Relaxed structures: P63/m PrBr3(10-11) on P31c Si3N4(10-10)

2 cells of PrBr3(10-11) on 3 of Si3N4(10-10), with [1-210] along [1-210]; the film is strained by +2.9% and −2.4% in the plane and +0.3% along its normal. The learned potential PET-MAD placed the film on the substrate, for up to three pairs of terminations. DFT then relaxed up to 6 Å on each side of the interface, with the rest of the substrate held and the rest of the film rigid, and the same atoms of each slab alone.

The interface (60 Br, 144 N, 20 Pr and 108 Si atoms), relaxed in r2SCAN+rVV10:
332
Lattice="0 7.7442 0 -16.8408 0 0 0 0 53.76" pbc="T T F"
N -15.998 6.242 7.175
N -10.384 6.242 7.175
N -4.771 6.242 7.175
N -15.323 1.291 7.358
N -9.709 1.291 7.358
N -4.096 1.291 7.358
N -14.057 3.973 7.756
N -8.443 3.973 7.756
N -2.829 3.973 7.756
Si -16.163 0.008 7.866
Si -10.549 0.008 7.866
Si -4.936 0.008 7.866
Si -15.002 5.329 8.058
Si -9.388 5.329 8.058
Si -3.775 5.329 8.058
Si -15.087 2.566 8.367
Si -9.474 2.566 8.367
Si -3.86 2.566 8.367
Si -12.681 3.574 9.025
Si -7.068 3.574 9.025
Si -1.454 3.574 9.025
N -16.703 2.799 9.263
N -11.09 2.799 9.263
N -5.476 2.799 9.263
N -11.396 0 9.409
N -5.782 0 9.409
N -0.168 0 9.409
N -13.826 2.407 9.565
N -8.212 2.407 9.565
N -2.599 2.407 9.565
N -15.297 5.553 9.732
N -9.683 5.553 9.732
N -4.07 5.553 9.732
N -12.568 5.07 9.93
N -6.954 5.07 9.93
N -1.34 5.07 9.93
Si -11.244 6.179 10.186
Si -5.631 6.179 10.186
Si -0.017 6.179 10.186
Si -11.261 1.431 10.453
Si -5.647 1.431 10.453
Si -0.034 1.431 10.453
Si -14.044 5.232 10.849
Si -8.431 5.232 10.849
Si -2.817 5.232 10.849
Si -14.056 2.238 11.215
Si -8.442 2.238 11.215
Si -2.828 2.238 11.215
N -15.398 1.181 11.427
N -9.785 1.181 11.427
N -4.171 1.181 11.427
N -12.493 1.651 11.714
N -6.88 1.651 11.714
N -1.266 1.651 11.714
N -14.347 3.848 11.819
N -8.733 3.848 11.819
N -3.12 3.848 11.819
N -16.66 6.541 11.873
N -11.046 6.541 11.873
N -5.433 6.541 11.873
N -13.847 6.516 11.968
N -8.233 6.516 11.968
N -2.62 6.516 11.968
Si -15.254 7.454 12.33
Si -9.64 7.454 12.33
Si -4.027 7.454 12.33
Si -12.394 6.429 12.915
Si -6.78 6.429 12.915
Si -1.166 6.429 12.915
Si -12.394 1.629 13.458
Si -6.78 1.629 13.458
Si -1.166 1.629 13.458
Si -14.035 4.094 13.487
Si -8.422 4.094 13.487
Si -2.808 4.094 13.487
N -12.504 4.9 13.731
N -6.89 4.9 13.731
N -1.277 4.9 13.731
N -15.197 0 14.036
N -12.39 0 14.036
N -9.584 0 14.036
N -6.777 0 14.036
N -3.97 0 14.036
N -1.163 0 14.036
N -13.816 2.452 14.015
N -8.203 2.452 14.015
N -2.589 2.452 14.015
N -16.623 2.452 14.057
N -11.01 2.452 14.057
N -5.396 2.452 14.057
N -15.311 4.9 14.342
N -9.697 4.9 14.342
N -4.083 4.9 14.342
Si -15.2 1.629 14.615
Si -9.587 1.629 14.615
Si -3.973 1.629 14.615
Si -11.228 4.094 14.586
Si -5.615 4.094 14.586
Si -0.001 4.094 14.586
Si -15.2 6.429 15.158
Si -9.587 6.429 15.158
Si -3.973 6.429 15.158
Si -12.394 7.431 15.736
Si -6.78 7.431 15.736
Si -1.166 7.431 15.736
N -16.623 6.5 16.149
N -11.01 6.5 16.149
N -5.396 6.5 16.149
N -13.816 6.536 16.17
N -8.203 6.536 16.17
N -2.589 6.536 16.17
N -15.311 1.687 16.347
N -9.697 1.687 16.347
N -4.083 1.687 16.347
N -11.543 3.872 16.272
N -5.929 3.872 16.272
N -0.316 3.872 16.272
N -12.504 1.158 16.652
N -6.89 1.158 16.652
N -1.277 1.158 16.652
Si -11.228 2.301 16.923
Si -5.615 2.301 16.923
Si -0.001 2.301 16.923
Si -11.228 5.221 17.307
Si -5.615 5.221 17.307
Si -0.001 5.221 17.307
Si -14.035 1.349 17.473
Si -8.422 1.349 17.473
Si -2.808 1.349 17.473
Si -14.035 6.173 17.857
Si -8.422 6.173 17.857
Si -2.808 6.173 17.857
N -15.311 5.03 18.127
N -9.697 5.03 18.127
N -4.083 5.03 18.127
N -12.504 5.559 18.432
N -6.89 5.559 18.432
N -1.277 5.559 18.432
N -14.35 0 18.508
N -8.736 0 18.508
N -3.123 0 18.508
N -13.816 2.628 18.63
N -8.203 2.628 18.63
N -2.589 2.628 18.63
N -16.623 2.664 18.609
N -11.01 2.664 18.609
N -5.396 2.664 18.609
Si -15.2 3.558 19.044
Si -9.587 3.558 19.044
Si -3.973 3.558 19.044
Si -12.394 2.557 19.622
Si -6.78 2.557 19.622
Si -1.166 2.557 19.622
Si -14.035 0.222 20.193
Si -8.422 0.222 20.193
Si -2.808 0.222 20.193
Si -12.394 5.501 20.165
Si -6.78 5.501 20.165
Si -1.166 5.501 20.165
N -12.504 1.028 20.438
N -6.89 1.028 20.438
N -1.277 1.028 20.438
N -15.197 3.872 20.743
N -12.39 3.872 20.743
N -9.584 3.872 20.743
N -6.777 3.872 20.743
N -3.97 3.872 20.743
N -1.163 3.872 20.743
N -13.816 6.324 20.722
N -8.203 6.324 20.722
N -2.589 6.324 20.722
N -16.623 6.324 20.764
N -11.01 6.324 20.764
N -5.396 6.324 20.764
N -15.311 1.028 21.048
N -9.697 1.028 21.048
N -4.083 1.028 21.048
Si -11.228 0.222 21.293
Si -5.615 0.222 21.293
Si -0.001 0.222 21.293
Si -15.2 5.501 21.321
Si -9.587 5.501 21.321
Si -3.973 5.501 21.321
Si -15.2 2.562 21.857
Si -9.604 2.562 21.886
Si -3.998 2.558 21.859
Si -1.191 3.547 22.41
Si -12.42 3.593 22.467
Si -6.808 3.568 22.453
N -16.643 2.627 22.821
N -5.42 2.634 22.848
N -11.037 2.647 22.879
N -13.843 2.689 22.902
N -8.233 2.682 22.921
N -2.609 2.663 22.864
N -11.541 0.02 22.993
N -15.299 5.517 23.026
N -5.906 7.735 22.988
N -0.312 7.723 22.96
N -4.077 5.523 23.075
N -9.708 5.562 23.069
N -1.299 5.038 23.231
N -6.891 5.046 23.361
N -12.549 5.062 23.406
Si -0.004 6.112 23.524
Si -11.248 6.182 23.652
Si -5.602 6.162 23.657
Si -0.013 1.349 23.942
Si -11.266 1.371 24.049
Si -5.648 1.363 24.011
Si -8.403 5.296 24.203
Si -2.735 5.277 24.164
Si -14.097 5.261 24.257
Si -2.792 2.328 24.539
Si -14.079 2.342 24.587
Si -8.425 2.329 24.635
N -15.365 1.186 24.823
N -4.089 1.212 24.805
N -9.753 1.219 24.918
N -1.27 1.679 25.081
N -12.549 1.725 25.184
N -6.891 1.687 25.154
N -16.603 6.255 25.18
N -2.472 6.656 25.172
N -14.329 3.894 25.309
N -8.653 3.946 25.279
N -2.833 3.905 25.269
N -11.057 6.534 25.34
N -8.165 6.642 25.273
N -5.353 6.503 25.359
N -13.963 6.589 25.406
Si -3.915 7.444 25.605
Si -15.48 7.435 25.713
Si -9.62 7.426 25.707
Si -1.046 6.511 26.291
Si -12.499 6.423 26.377
Si -6.783 6.568 26.424
Si -0.956 1.485 26.75
Si -2.074 4.027 26.814
Si -12.733 1.45 26.885
Si -6.812 1.593 26.941
Si -8.029 3.968 26.879
N -16.829 0.128 26.968
Si -13.859 4.029 27
Br -4.958 3.031 27.259
N -12.594 5.063 27.372
N -7.186 5.26 27.445
N -1.474 5.387 27.402
N -6.481 0.07 27.523
N -8.082 2.476 27.508
N -12.462 7.71 27.45
N -13.796 2.452 27.616
N -1.696 2.629 27.663
Br -3.33 0.061 27.771
Br -9.516 7.549 27.996
Br -15.681 4.609 28.271
Pr -11.931 6.503 29.467
Br -3.884 5.323 29.59
Pr -6.748 6.255 29.644
Pr -3.377 2.514 29.726
Br -11.645 1.771 29.863
Pr -14.595 2.403 30.013
Br -14.735 7.211 30.167
Br -6.405 3.099 30.321
Br -9.432 5.064 30.585
Br -0.862 1.259 30.769
Br -4.569 0.339 31.328
Br -12.925 4.36 31.407
Br -8.187 0.479 31.676
Br -16.462 4.403 31.73
Br -3.216 3.639 32.438
Br -11.684 7.425 32.415
Br -6.38 5.404 32.849
Br -14.683 1.547 32.99
Pr -5.988 2.364 33.166
Pr -14.38 6.259 33.21
Pr -0.771 2.337 33.76
Pr -9.191 6.21 33.76
Br -8.82 3.153 33.98
Br -0.4 7.025 33.98
Br -3.45 1.078 34.713
Br -11.871 4.95 34.713
Br -6.982 0.257 35.154
Br -15.403 4.128 35.154
Br -10.61 0.546 35.515
Br -2.19 4.418 35.515
Br -5.722 3.595 35.955
Br -14.142 7.467 35.955
Br -0.353 1.52 36.688
Br -8.773 5.392 36.688
Pr -8.398 2.334 36.911
Pr -16.819 6.206 36.911
Pr -3.252 2.337 37.502
Pr -11.673 6.21 37.502
Br -11.302 3.153 37.723
Br -2.881 7.025 37.723
Br -5.932 1.078 38.455
Br -14.352 4.95 38.455
Br -9.463 0.257 38.897
Br -1.043 4.128 38.897
Br -13.092 0.546 39.257
Br -4.671 4.418 39.257
Br -8.203 3.595 39.697
Br -16.624 7.467 39.697
Br -2.834 1.52 40.43
Br -11.255 5.392 40.43
Pr -10.88 2.334 40.653
Pr -2.459 6.206 40.653
Pr -5.73 2.33 41.269
Pr -14.151 6.202 41.269
Br -13.784 3.149 41.5
Br -5.364 7.021 41.5
Br -8.433 1.021 42.208
Br -0.012 4.893 42.208
Br -12.011 0.299 42.748
Br -3.59 4.171 42.748
Br -15.645 0.576 42.992
Br -7.225 4.448 42.992
Br -10.724 3.637 43.423
Br -2.303 7.509 43.423
Br -5.369 1.488 44.236
Br -13.79 5.36 44.236
Pr -13.579 2.294 44.511
Pr -5.159 6.166 44.511
Pr -8.38 2.325 44.925
Pr -16.8 6.197 44.925
Br -16.238 3.443 45.793
Br -7.818 7.315 45.793
Br -11.18 1.841 46.321
Br -2.759 5.713 46.321
Br -14.959 0.215 46.479
Br -6.538 4.087 46.479

The strained slab of P63/m PrBr3(10-11) alone (60 Br and 20 Pr atoms), relaxed in r2SCAN+rVV10:
80
Lattice="0 7.7442 0 -16.8408 0 0 0 0 32" pbc="T T F"
Br -5.189 0.568 6.834
Br -13.609 4.44 6.834
Br -0.588 2.85 7.013
Br -9.008 6.723 7.013
Br -12.352 1.209 7.572
Br -3.931 5.081 7.572
Pr -3.381 2.327 8.357
Pr -11.802 6.199 8.357
Pr -15.016 2.347 8.764
Pr -6.596 6.219 8.764
Br -6.412 3.167 9.013
Br -14.833 7.039 9.013
Br -1.07 0.993 9.844
Br -9.49 4.865 9.844
Br -4.546 0.214 10.274
Br -12.966 4.086 10.274
Br -8.159 0.477 10.493
Br -16.58 4.35 10.493
Br -3.318 3.626 11.04
Br -11.738 7.498 11.04
Br -14.793 1.501 11.729
Br -6.373 5.373 11.729
Pr -6.017 2.322 11.951
Pr -14.437 6.194 11.951
Pr -0.837 2.314 12.554
Pr -9.257 6.186 12.554
Br -8.886 3.129 12.774
Br -0.465 7.001 12.774
Br -3.516 1.054 13.507
Br -11.936 4.926 13.507
Br -7.048 0.233 13.948
Br -15.468 4.105 13.948
Br -10.676 0.522 14.309
Br -2.256 4.395 14.309
Br -5.787 3.571 14.749
Br -14.208 7.443 14.749
Br -0.419 1.496 15.482
Br -8.839 5.368 15.482
Pr -8.464 2.31 15.705
Pr -0.044 6.182 15.705
Pr -3.318 2.314 16.296
Pr -11.739 6.186 16.296
Br -11.367 3.129 16.517
Br -2.947 7.001 16.517
Br -5.997 1.054 17.25
Br -14.418 4.926 17.25
Br -9.529 0.233 17.691
Br -1.109 4.105 17.691
Br -13.158 0.522 18.052
Br -4.737 4.395 18.052
Br -8.269 3.571 18.491
Br -16.689 7.443 18.491
Br -2.9 1.496 19.224
Br -11.32 5.368 19.224
Pr -10.945 2.31 19.447
Pr -2.525 6.182 19.447
Pr -5.796 2.306 20.064
Pr -14.216 6.178 20.064
Br -13.85 3.125 20.294
Br -5.429 6.997 20.294
Br -8.498 0.997 21.003
Br -0.078 4.869 21.003
Br -12.076 0.275 21.542
Br -3.656 4.147 21.542
Br -15.711 0.552 21.786
Br -7.291 4.424 21.786
Br -10.789 3.613 22.218
Br -2.369 7.485 22.218
Br -5.435 1.464 23.031
Br -13.855 5.336 23.031
Pr -13.645 2.27 23.305
Pr -5.225 6.142 23.305
Pr -8.446 2.301 23.719
Pr -0.025 6.173 23.719
Br -16.304 3.419 24.587
Br -7.884 7.291 24.587
Br -11.245 1.817 25.115
Br -2.825 5.689 25.115
Br -15.024 0.191 25.273
Br -6.604 4.063 25.273

The interface (60 Br, 144 N, 20 Pr and 108 Si atoms), relaxed in r2SCAN+rVV10:
332
Lattice="0 7.7442 0 -16.8408 0 0 0 0 53.76" pbc="T T F"
Si -11.271 0.753 7.173
Si -5.657 0.753 7.173
Si -0.043 0.753 7.173
N -15.243 1.053 7.315
N -9.63 1.053 7.315
N -4.016 1.053 7.315
N -14.652 3.832 7.449
N -9.039 3.832 7.449
N -3.425 3.832 7.449
N -12.565 1.631 7.645
N -6.952 1.631 7.645
N -1.338 1.631 7.645
N -16.761 6.882 7.664
N -11.148 6.882 7.664
N -5.534 6.882 7.664
Si -14.201 2.337 7.797
Si -8.588 2.337 7.797
Si -2.974 2.337 7.797
N -13.89 6.314 8.021
N -8.276 6.314 8.021
N -2.663 6.314 8.021
Si -15.16 7.311 8.275
Si -9.547 7.311 8.275
Si -3.933 7.311 8.275
Si -14.182 4.718 8.764
Si -8.569 4.718 8.764
Si -2.955 4.718 8.764
Si -12.386 6.425 8.784
Si -6.773 6.425 8.784
Si -1.159 6.425 8.784
Si -12.435 1.581 9.463
Si -6.821 1.581 9.463
Si -1.208 1.581 9.463
N -12.495 4.861 9.46
N -6.881 4.861 9.46
N -1.267 4.861 9.46
N -13.948 2.305 9.614
N -8.334 2.305 9.614
N -2.721 2.305 9.614
N -15.256 7.73 9.944
N -9.642 7.73 9.944
N -4.028 7.73 9.944
N -16.674 2.429 9.952
N -11.06 2.429 9.952
N -5.447 2.429 9.952
N -12.379 7.704 9.958
N -6.766 7.704 9.958
N -1.152 7.704 9.958
N -15.373 4.974 10.078
N -9.76 4.974 10.078
N -4.146 4.974 10.078
Si -11.258 4.106 10.389
Si -5.645 4.106 10.389
Si -0.031 4.106 10.389
Si -15.241 1.611 10.476
Si -9.627 1.611 10.476
Si -4.014 1.611 10.476
Si -15.224 6.413 11.028
Si -9.611 6.413 11.028
Si -3.997 6.413 11.028
Si -12.399 7.4 11.631
Si -6.785 7.4 11.631
Si -1.172 7.4 11.631
N -16.618 6.506 12.049
N -13.823 6.502 12.027
N -11.004 6.506 12.049
N -8.209 6.502 12.027
N -5.39 6.506 12.049
N -2.595 6.502 12.027
N -11.543 3.872 12.122
N -5.929 3.872 12.122
N -0.316 3.872 12.122
N -15.311 1.687 12.197
N -9.697 1.687 12.197
N -4.083 1.687 12.197
N -12.504 1.158 12.502
N -6.89 1.158 12.502
N -1.277 1.158 12.502
Si -11.228 2.301 12.773
Si -5.615 2.301 12.773
Si -0.001 2.301 12.773
Si -11.228 5.221 13.157
Si -5.615 5.221 13.157
Si -0.001 5.221 13.157
Si -14.035 1.349 13.322
Si -8.422 1.349 13.322
Si -2.808 1.349 13.322
Si -14.035 6.173 13.706
Si -8.422 6.173 13.706
Si -2.808 6.173 13.706
N -15.311 5.03 13.977
N -9.697 5.03 13.977
N -4.083 5.03 13.977
N -12.504 5.559 14.282
N -6.89 5.559 14.282
N -1.277 5.559 14.282
N -14.35 0 14.357
N -8.736 0 14.357
N -3.123 0 14.357
N -13.816 2.628 14.48
N -8.203 2.628 14.48
N -2.589 2.628 14.48
N -16.623 2.664 14.459
N -11.01 2.664 14.459
N -5.396 2.664 14.459
Si -15.2 3.558 14.893
Si -9.587 3.558 14.893
Si -3.973 3.558 14.893
Si -12.394 2.557 15.471
Si -6.78 2.557 15.471
Si -1.166 2.557 15.471
Si -14.035 0.222 16.043
Si -8.422 0.222 16.043
Si -2.808 0.222 16.043
Si -12.394 5.501 16.015
Si -6.78 5.501 16.015
Si -1.166 5.501 16.015
N -12.504 1.028 16.288
N -6.89 1.028 16.288
N -1.277 1.028 16.288
N -15.197 3.872 16.593
N -12.39 3.872 16.593
N -9.584 3.872 16.593
N -6.777 3.872 16.593
N -3.97 3.872 16.593
N -1.163 3.872 16.593
N -16.623 6.324 16.614
N -13.816 6.324 16.572
N -11.01 6.324 16.614
N -8.203 6.324 16.572
N -5.396 6.324 16.614
N -2.589 6.324 16.572
N -15.311 1.028 16.898
N -9.697 1.028 16.898
N -4.083 1.028 16.898
Si -11.228 0.222 17.142
Si -5.615 0.222 17.142
Si -0.001 0.222 17.142
Si -15.2 5.501 17.171
Si -9.587 5.501 17.171
Si -3.973 5.501 17.171
Si -15.2 2.557 17.714
Si -9.587 2.557 17.714
Si -3.973 2.557 17.714
Si -12.394 3.558 18.292
Si -6.78 3.558 18.292
Si -1.166 3.558 18.292
N -16.623 2.628 18.706
N -11.01 2.628 18.706
N -5.396 2.628 18.706
N -13.816 2.664 18.727
N -8.203 2.664 18.727
N -2.589 2.664 18.727
N -11.543 0 18.828
N -5.929 0 18.828
N -0.316 0 18.828
N -15.311 5.559 18.904
N -9.697 5.559 18.904
N -4.083 5.559 18.904
N -12.504 5.03 19.209
N -6.89 5.03 19.209
N -1.277 5.03 19.209
Si -11.228 6.173 19.479
Si -5.615 6.173 19.479
Si -0.001 6.173 19.479
Si -11.228 1.349 19.863
Si -5.615 1.349 19.863
Si -0.001 1.349 19.863
Si -14.035 5.221 20.029
Si -8.422 5.221 20.029
Si -2.808 5.221 20.029
Si -14.035 2.301 20.413
Si -8.422 2.301 20.413
Si -2.808 2.301 20.413
N -15.311 1.158 20.683
N -9.697 1.158 20.683
N -4.083 1.158 20.683
N -12.49 1.713 20.986
N -6.86 1.72 20.996
N -1.246 1.745 20.993
N -14.333 3.886 21.095
N -8.712 3.886 21.098
N -3.108 3.883 21.096
N -8.185 6.509 21.14
N -2.58 6.516 21.133
N -16.618 6.505 21.157
N -13.812 6.505 21.155
N -11.015 6.515 21.156
N -5.395 6.506 21.167
Si -15.198 7.408 21.572
Si -9.581 7.402 21.566
Si -3.981 7.407 21.577
Si -1.186 6.431 22.127
Si -12.403 6.433 22.17
Si -6.799 6.418 22.181
Si -12.398 1.629 22.713
Si -6.782 1.628 22.733
Si -1.181 1.678 22.708
Si -14.007 4.124 22.8
Si -8.435 4.115 22.829
Si -2.858 4.11 22.811
N -12.544 4.998 23.129
N -6.935 4.982 23.147
N -1.334 4.986 23.098
N -1.167 0.03 23.191
N -8.216 2.444 23.237
N -13.834 2.456 23.231
N -9.565 7.706 23.229
N -12.471 0.002 23.251
N -2.606 2.454 23.271
N -15.225 7.726 23.257
N -6.817 7.739 23.254
N -3.889 7.697 23.258
N -11.104 2.32 23.551
N -5.468 2.283 23.614
N -16.721 2.417 23.602
N -15.262 4.901 23.738
Si -15.174 1.61 23.766
Si -9.579 1.584 23.751
Si -3.951 1.565 23.816
N -9.668 4.89 23.762
N -4.051 4.875 23.766
Si -0.076 4.615 24.254
Si -11.346 4.733 24.442
Si -3.956 6.441 24.448
Si -9.566 6.471 24.448
Si -5.749 4.723 24.465
Si -15.177 6.47 24.463
Si -1.141 7.365 24.825
Si -6.765 7.348 24.947
Si -12.379 7.352 24.938
N -16.753 6.273 25.198
N -11.1 6.335 25.188
N -5.47 6.336 25.188
Si -11.341 2.314 25.372
Si -5.728 2.296 25.435
Si -0.087 2.252 25.405
N -15.314 1.649 25.527
N -9.715 1.638 25.494
N -4.068 1.568 25.595
N -2.643 6.823 25.563
N -13.972 6.92 25.583
N -8.346 6.923 25.567
N -11.823 3.815 25.736
N -0.511 3.818 25.741
N -1.191 1.047 25.821
N -6.132 3.816 25.79
N -12.428 1.077 25.877
N -6.812 1.065 25.893
Si -14.057 0.783 26.248
Si -8.469 0.789 26.21
Si -2.82 0.7 26.27
Pr -1.057 5.351 27.316
Br -3.736 4.778 28.14
Br -8.868 1.141 28.418
Br -2.545 0.487 28.523
Br -14.466 0.847 28.486
Br -7.207 5.563 28.676
Br -10.757 3.919 28.755
Br -15.821 4.306 29.322
Pr -9.706 6.434 29.814
Pr -13.155 3.175 30.154
Pr -4.911 6.683 30.321
Br -12.829 6.118 30.413
Br -4.752 1.965 30.5
Br -7.627 0.237 31.341
Br -11.088 1.162 31.359
Br -2.713 5.151 31.541
Br -14.67 1.056 31.889
Br -6.321 4.703 32.054
Br -1.215 1.947 32.311
Br -9.893 5.399 32.536
Br -12.991 3.847 33.044
Br -4.465 7.622 33.236
Pr -4.012 2.93 33.258
Pr -12.495 6.907 33.379
Pr -15.792 2.933 33.984
Pr -7.372 6.806 33.984
Br -7 2.118 34.204
Br -15.421 5.99 34.204
Br -10.051 0.321 34.937
Br -1.63 4.193 34.937
Br -13.583 1.142 35.378
Br -5.162 5.015 35.378
Br -0.37 0.852 35.739
Br -8.791 4.725 35.739
Br -3.902 1.676 36.179
Br -12.322 5.548 36.179
Br -15.374 3.751 36.912
Br -6.954 7.623 36.912
Pr -6.579 2.937 37.135
Pr -14.999 6.809 37.135
Pr -1.433 2.933 37.726
Pr -9.853 6.806 37.726
Br -9.482 2.118 37.947
Br -1.061 5.99 37.947
Br -12.532 0.321 38.679
Br -4.112 4.193 38.679
Br -16.064 1.142 39.121
Br -7.644 5.015 39.121
Br -2.852 0.852 39.481
Br -11.272 4.725 39.481
Br -6.383 1.676 39.921
Br -14.804 5.548 39.921
Br -1.015 3.751 40.654
Br -9.435 7.623 40.654
Pr -9.06 2.937 40.877
Pr -0.64 6.809 40.877
Pr -3.911 2.941 41.493
Pr -12.331 6.813 41.493
Br -11.964 2.122 41.724
Br -3.544 5.994 41.724
Br -15.033 0.378 42.432
Br -6.613 4.25 42.432
Br -1.771 1.1 42.972
Br -10.191 4.972 42.972
Br -5.405 0.823 43.216
Br -13.825 4.695 43.216
Br -8.904 1.634 43.647
Br -0.483 5.506 43.647
Br -3.55 3.783 44.46
Br -11.97 7.655 44.46
Pr -11.76 2.977 44.735
Pr -3.339 6.849 44.735
Pr -6.56 2.946 45.149
Pr -14.98 6.818 45.149
Br -14.419 1.828 46.017
Br -5.998 5.7 46.017
Br -9.36 3.43 46.545
Br -0.94 7.302 46.545
Br -4.719 1.184 46.703
Br -13.139 5.056 46.703
